Relaxed crystal structures

Y3Te2Se2 (C2/m), relaxed in r2SCAN+rVV10:
{"group": "C2/m", "cell": {"a": 14.249, "b": 4.25, "c": 7.174, "beta": 104.5}, "sites": [["Y", "2a", 0, 0, 0], ["Y", "4i", 0.2515, 0, 0.7398], ["Se", "4i", 0.1361, 0, 0.3594], ["Te", "4i", 0.3853, 0, 0.1586]]}

Lu3Se2S2 (C2/m), relaxed in r2SCAN+rVV10:
{"group": "C2/m", "cell": {"a": 12.669, "b": 3.852, "c": 6.786, "beta": 99.37}, "sites": [["Lu", "2a", 0, 0, 0], ["Lu", "4i", 0.2441, 0, 0.7485], ["Se", "4i", 0.1216, 0, 0.3747], ["S", "4i", 0.3725, 0, 0.1112]]}

Lu3Se2S2 (Cmmm), relaxed in r2SCAN+rVV10:
{"group": "Cmmm", "cell": {"a": 11.038, "b": 7.614, "c": 3.845}, "sites": [["Lu", "2b", 0.5, 0, 0], ["Lu", "4f", 0.25, 0.25, 0.5], ["Se", "4j", 0, 0.2377, 0.5], ["S", "4g", 0.2551, 0, 0]]}

Y3Te2Se2 (Cmmm), relaxed in r2SCAN+rVV10:
{"group": "Cmmm", "cell": {"a": 11.187, "b": 8.841, "c": 4.228}, "sites": [["Y", "2b", 0.5, 0, 0], ["Y", "4f", 0.25, 0.25, 0.5], ["Se", "4j", 0, 0.2792, 0.5], ["Te", "4g", 0.2215, 0, 0]]}
